Relaxed surfaces of La3SrZnLiSb2O12 (P21)

Miller indices refer to the conventional cell with roughly a = 11.3 Å, b = 5.7 Å, c = 8.0 Å, beta = 90.1°. A slab's termination, or an adsorbate's site, needn't be the most stable one. Unless it was free, the lattice is the bulk crystal's, which may come from another functional.

A (011) slab (18 La, 6 Li, 72 O, 12 Sb, 6 Sr and 6 Zn atoms), relaxed in r2SCAN with the first 44 atoms held:
120
Lattice="9.8072 0 0 -0.0106 11.2754 0 0 0 29.5657" pbc="T T F"
Zn 6.417 9.858 12.421
Zn 1.606 1.407 12.481
Li 6.462 4.208 12.469
Li 1.542 7.056 12.459
O 0.505 5.35 13.254
O 0.481 11.027 13.272
La 8.189 1.391 13.434
La 8.231 6.978 13.438
O 3.325 6.557 13.544
O 3.288 0.991 13.578
O 5.227 8.61 13.63
O 6.039 0.236 13.732
O 5.244 2.999 13.714
O 6.045 5.913 13.709
O 8.045 9.418 13.713
O 8.068 3.745 13.786
Sr 3.024 9.802 13.76
La 3.098 4.164 13.852
O 0.847 2.653 14
O 0.758 8.264 14.017
Sb 4.79 1.4 14.779
Sb 9.716 4.217 14.772
Sb 4.801 7.044 14.767
Sb 9.705 9.862 14.792
O 8.698 0.154 15.515
O 8.766 5.797 15.503
La 6.547 4.284 15.737
O 1.543 4.705 15.773
La 6.561 9.87 15.779
O 1.52 10.27 15.824
O 3.673 2.543 15.922
O 4.419 5.464 15.901
O 3.558 8.132 15.899
O 6.348 1.843 15.999
O 6.269 7.516 16.006
O 4.426 11.106 15.974
Sr 1.439 1.459 16.124
La 1.325 7.097 16.089
O 8.986 8.717 16.219
O 9.049 3.128 16.315
Zn 8.099 1.404 17.12
Li 3.149 4.205 17.107
Li 8.036 7.053 17.097
Zn 3.103 9.854 17.059
Li 4.873 6.927 8.366
O 3.509 11.255 8.53
Zn 4.904 1.188 8.559
O 3.632 5.643 8.719
O 6.693 0.869 8.766
La 1.484 1.329 8.987
O 6.557 6.554 9.001
O 8.557 3.027 9.147
La 1.591 7.074 9.097
O 9.357 0.219 9.157
O 4.447 2.888 9.243
O 1.647 3.604 9.172
O 9.422 5.872 9.166
O 4.291 8.444 9.217
O 8.654 8.637 9.164
O 1.603 9.402 9.167
Sr 6.542 9.717 9.181
La 6.562 4.227 9.369
Sb 8.095 1.384 10.079
Sb 3.239 4.274 10.067
Sb 8.136 7.041 10.087
Sb 3.272 9.9 10.053
O 2.221 0.136 10.915
O 2.188 5.73 10.944
O 4.904 10.43 11.016
La 0.083 4.274 11.079
O 4.854 4.739 11.13
La 0.041 9.852 11.065
O 6.95 2.505 11.246
O 7.71 5.443 11.243
O 9.683 1.827 11.335
O 6.894 8.123 11.31
O 7.708 11.102 11.291
O 9.635 7.46 11.377
La 4.688 7.111 11.469
O 2.704 8.636 11.492
Sr 4.719 1.551 11.609
O 2.667 3.086 11.618
O 7.089 5.426 17.936
O 7.054 11.047 17.865
La 4.838 6.969 18.098
O 0.056 1.005 18.226
La 4.821 1.434 18.17
Sr 9.614 9.883 18.168
O 4.826 3.832 18.258
O 0.029 6.559 18.296
O 1.892 8.579 18.303
O 4.814 9.403 18.284
O 2.73 0.192 18.388
O 1.959 2.997 18.38
La 9.662 4.143 18.421
O 2.735 5.909 18.354
O 7.427 8.366 18.53
O 7.428 2.689 18.565
Sb 6.454 4.214 19.381
Sb 6.505 9.888 19.384
Sb 1.482 1.4 19.547
Sb 1.522 7.003 19.548
O 5.491 0.097 20.109
O 5.505 5.787 20.106
La 3.378 4.16 20.255
La 3.455 9.873 20.313
O 8.122 4.691 20.417
La 7.686 7.039 20.41
O 8.138 10.434 20.416
O 3.103 1.874 20.49
O 0.19 2.491 20.547
O 1.235 5.296 20.514
O 3.01 7.651 20.587
Sr 7.663 1.547 20.721
O 5.7 3.051 20.709
O 0.107 7.957 20.693
O 5.883 8.635 20.726
O 1.315 10.982 20.682
Zn 9.777 9.777 21.066
Li 9.768 4.19 21.265

A (20-1) slab (18 La, 6 Li, 72 O, 12 Sb, 6 Sr and 6 Zn atoms), relaxed in r2SCAN:
120
Lattice="5.7005 0 0 0 19.5311 0 0 0 29.4951" pbc="T T F"
O 3.641 1.347 8.423
Li 5.578 10.714 8.351
Zn 5.436 0.947 8.542
O 3.781 11.061 8.542
O 4.581 6.619 8.781
O 1.032 2.213 8.982
O 1.076 11.93 9.038
La 5.382 4.262 9.105
O 4.257 16.432 9.078
Sr 2.795 18.429 9.088
O 3.024 4.136 9.23
O 1.738 6.873 9.232
La 3.109 8.774 9.204
O 3.247 13.88 9.165
La 5.636 13.989 9.169
O 1.391 16.199 9.21
O 0.248 18.839 9.304
O 0.002 9.182 9.394
Sb 2.865 12.121 9.901
Sb 2.798 2.329 9.966
Sb 0.074 7.348 10.117
Sb 5.675 17.084 10.196
O 2.667 0.596 10.902
O 4.492 2.76 10.947
O 2.64 10.412 10.915
O 0.114 5.504 10.966
O 4.523 12.503 11.05
O 5.521 15.248 11.144
La 2.855 15.416 11.1
La 2.67 5.634 11.22
O 4.122 7.742 11.227
La 0.271 10.601 11.419
O 1.759 13.062 11.381
Sr 0.242 0.845 11.493
O 1.81 3.146 11.524
O 4.253 17.651 11.47
O 1.153 8.006 11.648
O 1.302 17.599 11.606
Li 0.107 4.111 12.5
Li 2.855 8.964 12.544
Zn 0.087 13.815 12.532
Zn 2.855 18.743 12.484
O 4.018 5.035 13.213
O 4.605 9.859 13.273
O 3.981 14.822 13.26
O 4.457 0.265 13.374
La 3.105 2.471 13.445
O 1.313 5.338 13.502
La 5.499 7.286 13.498
Sr 3.074 12.204 13.455
La 5.534 17.008 13.617
O 1.615 0.494 13.661
O 1.629 10.163 13.687
O 1.254 15.071 13.669
O 5.633 12.384 13.888
O 3.026 7.521 14.038
O 2.961 17.329 14.027
O 5.577 2.672 14.051
Sb 2.85 5.665 14.685
Sb 0.015 10.588 14.734
Sb 0 0.834 14.81
Sb 2.865 15.442 14.762
O 2.727 3.827 15.444
O 0.11 8.701 15.468
O 0.176 18.509 15.457
O 2.783 13.646 15.607
O 4.465 6.004 15.834
O 4.104 10.959 15.826
O 4.479 15.866 15.808
La 2.684 9.022 15.878
O 4.163 1.16 15.993
Sr 0.223 13.825 16.04
La 2.649 18.744 15.997
La 0.255 4.028 16.05
O 1.607 6.233 16.122
O 1.131 11.208 16.235
O 1.755 16.171 16.222
O 1.168 1.464 16.282
Li 2.957 2.387 16.995
Zn 0.004 7.287 17.011
Zn 2.938 12.215 16.963
Li 0.005 17.065 16.952
O 4.003 18.024 17.847
O 4.152 8.43 17.889
O 4.66 3.353 17.971
Sr 3.092 5.653 18.002
O 1.402 8.379 18.025
O 4.609 12.968 18.114
La 3.121 15.429 18.076
La 5.52 0.865 18.275
O 1.272 18.288 18.268
La 0.005 10.613 18.395
O 2.671 10.782 18.351
O 1.673 13.527 18.445
O 2.964 0.995 18.529
O 1.642 3.739 18.548
O 5.518 5.903 18.593
O 5.49 15.617 18.58
Sb 2.825 8.945 19.299
Sb 2.925 18.682 19.378
Sb 5.648 4.17 19.529
Sb 0.015 13.909 19.594
O 2.852 16.848 20.101
O 3.098 7.19 20.192
O 0.174 2.362 20.265
O 4.241 9.831 20.285
La 2.785 12.041 20.326
O 0.397 12.15 20.33
La 0.259 17.256 20.291
O 4.588 19.157 20.263
La 2.532 2.237 20.39
Sr 5.646 7.601 20.407
O 1.407 9.598 20.418
O 3.882 4.286 20.513
O 3.926 14.099 20.457
O 1.731 19.411 20.714
Zn 2.586 5.552 20.954
O 0.931 14.969 20.953
O 0.791 5.152 21.072
Li 2.727 15.315 21.144

A (011) slab (18 La, 6 Li, 72 O, 12 Sb, 6 Sr and 6 Zn atoms), relaxed in r2SCAN with the first 40 atoms held:
120
Lattice="9.8072 0 0 -0.0106 11.2754 0 0 0 28.7825" pbc="T T F"
O 0.505 5.35 12.459
O 0.481 11.027 12.477
La 8.189 1.391 12.638
La 8.231 6.978 12.643
O 3.325 6.557 12.749
O 3.288 0.991 12.782
O 5.227 8.61 12.834
O 6.039 0.236 12.937
O 5.244 2.999 12.919
O 6.045 5.913 12.914
O 8.045 9.418 12.918
O 8.068 3.745 12.99
Sr 3.024 9.802 12.964
La 3.098 4.164 13.056
O 0.847 2.653 13.205
O 0.758 8.264 13.221
Sb 4.79 1.4 13.983
Sb 9.716 4.217 13.977
Sb 4.801 7.044 13.971
Sb 9.705 9.862 13.997
O 8.698 0.154 14.719
O 8.766 5.797 14.708
La 6.547 4.284 14.941
O 1.543 4.705 14.977
La 6.561 9.87 14.983
O 1.52 10.27 15.028
O 3.673 2.543 15.127
O 4.419 5.464 15.105
O 3.558 8.132 15.103
O 6.348 1.843 15.203
O 6.269 7.516 15.21
O 4.426 11.106 15.178
Sr 1.439 1.459 15.329
La 1.325 7.097 15.294
O 8.986 8.717 15.423
O 9.049 3.128 15.519
Zn 8.099 1.404 16.324
Li 3.149 4.205 16.312
Li 8.036 7.053 16.302
Zn 3.103 9.854 16.264
O 3.727 11.049 7.905
La 1.926 1.297 8.004
O 3.741 5.438 7.968
La 1.882 6.971 8.054
Sr 6.154 9.991 8.068
O 6.613 1.06 8.262
O 9.498 6.15 8.339
O 9.556 0.486 8.412
O 8.431 3.234 8.438
O 1.559 3.56 8.436
O 6.486 6.48 8.41
O 1.545 9.302 8.369
La 6.297 4.153 8.511
O 4.076 8.262 8.527
O 8.282 8.857 8.48
O 4.153 2.693 8.593
Sb 8.147 1.501 9.317
Sb 8.085 7.125 9.308
Sb 3.204 9.822 9.333
Sb 3.178 4.189 9.36
O 2.228 0.175 10.105
O 2.18 5.779 10.086
La -0.006 9.911 10.135
La 0.015 4.37 10.169
O 4.889 10.232 10.32
O 4.806 4.673 10.44
O 7.748 5.495 10.514
La 4.741 7.064 10.481
Sr 4.807 1.395 10.554
O 6.969 2.566 10.567
O 7.768 11.208 10.616
O 9.597 1.96 10.704
O 9.537 7.561 10.651
O 6.882 8.046 10.696
O 2.588 8.698 10.826
O 2.574 3.144 10.984
Li 1.539 7.1 11.542
Zn 6.485 9.843 11.472
Zn 1.574 1.437 11.579
Li 6.478 4.207 11.616
La 4.845 1.397 17.108
La 4.888 6.989 17.164
O 6.884 11.204 17.31
O 6.918 5.542 17.37
La 9.606 4.186 17.533
Sr 9.56 9.877 17.469
O 9.753 1.088 17.568
O 2.677 5.941 17.619
O 9.742 6.639 17.567
O 1.949 8.665 17.629
O 4.695 9.451 17.623
O 2.72 0.315 17.712
O 1.976 3.049 17.694
O 7.269 8.421 17.68
O 7.41 2.82 17.803
O 4.767 3.698 17.801
Sb 6.366 9.858 18.688
Sb 1.464 1.468 18.804
Sb 6.419 4.213 18.784
Sb 1.475 7.078 18.767
La 3.136 4.368 19.478
La 7.905 7.123 19.496
La 3.14 9.85 19.502
O 5.301 5.624 19.604
O 5.214 11.243 19.595
Sr 8.059 1.391 19.69
O 8.083 4.793 19.683
O 8.024 10.252 19.657
O 0.276 2.663 19.789
O 1.082 5.437 19.784
O 0.191 8.21 19.767
O 1.102 11.076 19.83
O 3.006 7.541 19.913
O 5.84 8.478 19.97
O 2.979 2.014 20.058
Zn 4.771 1.644 20.322
O 6.106 2.909 20.281
Li 4.713 7.154 20.428
Li 9.662 4.276 20.524
Zn 9.622 9.88 20.812

A (201) slab (18 La, 6 Li, 72 O, 12 Sb, 6 Sr and 6 Zn atoms), relaxed in r2SCAN:
120
Lattice="5.7005 0 0 0 19.5524 0 0 0 29.4322" pbc="T T F"
Li 0.118 0.949 8.328
O 5.424 12.657 8.432
Zn 0.155 10.862 8.452
O 5.462 2.693 8.7
O 3.092 7.669 8.676
O 3.078 17.317 8.73
Sr 2.868 12.768 8.806
O 1.744 0.454 8.931
O 1.932 10.42 8.858
O 1.141 5.297 9.135
O 1.184 15.012 9.148
La 5.374 16.961 9.103
La 3.112 2.4 9.225
La 5.348 7.172 9.176
O 4.485 0.101 9.269
O 4.698 9.76 9.433
O 4.066 4.973 9.468
O 4.138 14.844 9.458
Sb 2.869 9.058 9.981
Sb 2.859 18.772 9.976
Sb 5.69 4.053 10.079
Sb 5.67 13.8 10.096
O 1.202 8.19 10.695
O 1.527 12.837 10.811
O 1.236 17.814 10.769
O 1.617 3.169 10.876
La 2.557 5.833 11.139
La 2.576 15.592 11.139
O 3.946 7.833 11.232
O 4.568 12.624 11.21
O 4.053 17.579 11.192
Sr 0.194 0.782 11.259
O 4.536 2.903 11.278
O 2.798 0.584 11.438
La 0.254 10.612 11.466
O 0.088 5.409 11.58
O 2.751 10.25 11.57
O 0.093 15.167 11.628
Li 2.885 12.254 12.247
Zn 2.829 2.428 12.461
Li 5.651 7.275 12.529
Zn 5.654 17.147 12.464
O 2.985 14.206 13.143
O 2.938 4.381 13.193
O 5.555 9.259 13.333
O 5.593 19.028 13.308
La 5.473 4.102 13.53
O 1.724 6.859 13.522
O 1.681 16.685 13.524
La 3.083 8.868 13.555
La 5.438 13.809 13.606
Sr 3.035 18.781 13.565
O 1.166 2.04 13.668
O 1.099 11.76 13.66
O 4.441 6.584 13.948
O 4.103 1.799 14.022
O 4.5 16.395 14.014
O 4.097 11.525 14.058
Sb 2.822 15.504 14.614
Sb 5.693 0.815 14.745
Sb 2.843 5.718 14.688
Sb 5.672 10.582 14.818
O 1.252 4.735 15.41
O 1.649 9.691 15.418
O 1.247 14.561 15.374
O 1.591 19.502 15.484
O 4.016 4.494 15.765
La 2.587 12.277 15.826
O 3.949 14.326 15.772
La 2.622 2.431 15.902
Sr 0.184 7.305 15.867
O 4.531 9.401 15.908
La 0.233 17.218 15.877
O 4.574 19.227 15.91
O 2.742 7.058 16.124
O 2.705 16.827 16.099
O 0.087 2.153 16.24
O 0.135 11.88 16.289
Li 2.8 18.811 16.903
Zn 5.679 4.106 16.971
Zn 2.803 8.939 16.968
Li 0.034 13.832 17.185
O 2.943 10.919 17.804
O 2.938 1.124 17.852
O 5.602 15.835 17.862
O 5.649 5.949 17.994
La 3.104 15.473 17.967
O 1.686 3.631 18.154
Sr 3.045 5.752 18.174
O 1.203 8.507 18.24
O 1.718 13.462 18.222
O 1.096 18.253 18.2
La 5.407 0.7 18.293
La 5.426 10.494 18.293
O 4.467 3.365 18.557
O 4.377 13.249 18.621
O 4.087 8.272 18.664
O 4.053 17.896 18.738
Sb 2.82 12.286 19.336
Sb 2.84 2.481 19.353
Sb 0.009 7.314 19.456
Sb 0.019 17.027 19.451
O 1.216 1.56 19.964
O 1.288 11.242 19.975
O 1.848 16.326 19.999
La 0.261 4.133 20.208
O 1.635 6.432 20.164
O 3.991 1.236 20.297
La 2.524 9.124 20.329
O 4.034 11.074 20.284
La 2.497 18.914 20.256
O 4.594 6.08 20.501
Sr 0.018 13.317 20.627
O 4.782 15.666 20.574
O 2.612 3.841 20.732
O 0.228 8.769 20.703
O 0.241 18.417 20.756
O 2.574 13.429 21
Zn 3.005 15.224 20.98
Li 2.968 5.585 21.104
